Relaxed point defects in Ca4TiN4 (P-1)

Each is one defect in a periodic cell, named by the atoms that it adds and removes. Nearby atoms may have rearranged, and its site needn't be the most stable one. Unless it was free, the lattice is the bulk crystal's, which may come from another functional.

One N vacancy (Ca32N31Ti8, net moment 1 μB), relaxed in r2SCAN:
71
Lattice="-9.6903 5.5703 0.0073 6.5935 3.1882 -8.4877 -17.2942 3.1892 -8.4661" pbc="T T T"
N -18.055 10.621 -16.019
Ti -9.334 6.164 -14.783
N -14.639 10.634 -14.362
N -20.612 10.659 -14.368
Ca -16.875 9.424 -14.227
N -14.075 6.453 -13.301
N -8.118 6.487 -13.309
Ca -13.957 8.799 -12.863
Ca -19.87 8.865 -12.885
Ca -5.841 6.317 -12.557
Ca -11.788 6.352 -12.555
N -17.643 8.655 -12.052
N -11.673 8.68 -12.107
Ca -14.865 5.621 -11.194
Ca -8.918 5.665 -11.197
Ca -2.943 5.652 -11.227
N -11.107 4.501 -11.061
N -5.121 4.494 -11.043
Ti -10.432 8.997 -10.655
Ti -22.377 8.994 -10.625
Ti -16.394 8.995 -10.621
N -3.791 7.465 -9.659
N -21.729 7.446 -9.587
N -9.76 7.449 -9.636
N -15.72 7.455 -9.607
N -1.712 4.547 -9.437
N -13.625 4.566 -9.381
N -7.674 4.556 -9.399
Ca -19.502 8.748 -9.384
Ca -7.561 8.743 -9.36
Ca -25.472 8.756 -9.374
Ca -13.52 8.755 -9.377
Ca -17.613 5.91 -9.088
Ca -11.631 5.907 -9.092
Ca -5.649 5.907 -9.089
Ca 0.288 5.905 -9.083
Ca -8.73 6.033 -7.861
Ca -20.691 6.025 -7.814
Ca -14.721 6.035 -7.844
Ca -2.738 6.001 -7.807
Ca -12.834 3.168 -7.564
Ca -6.897 3.188 -7.566
Ca -0.856 3.206 -7.575
Ca 5.102 3.172 -7.6
N -18.687 7.39 -7.537
N -12.689 7.422 -7.451
N -6.711 7.378 -7.529
N -16.599 4.511 -7.316
N -10.613 4.481 -7.343
N -4.692 4.467 -7.32
N 1.365 4.467 -7.338
Ti -9.957 2.941 -6.305
Ti 2.011 2.933 -6.306
Ti -4.055 2.976 -6.328
N -9.274 7.428 -5.894
N -15.269 7.47 -5.915
Ca -11.398 6.181 -5.792
Ca -17.446 6.309 -5.721
Ca -5.5 6.301 -5.684
N -8.706 3.276 -4.87
Ca -14.537 5.641 -4.388
Ca -8.608 5.605 -4.373
Ca -6.419 3.179 -4.061
Ca -0.38 3.152 -4.089
N -12.259 5.504 -3.67
N -6.389 5.522 -3.555
N -5.743 1.315 -2.564
N 0.216 1.334 -2.575
Ca -3.628 2.483 -2.613
Ti -11.055 5.821 -2.181
N -2.342 1.354 -0.935
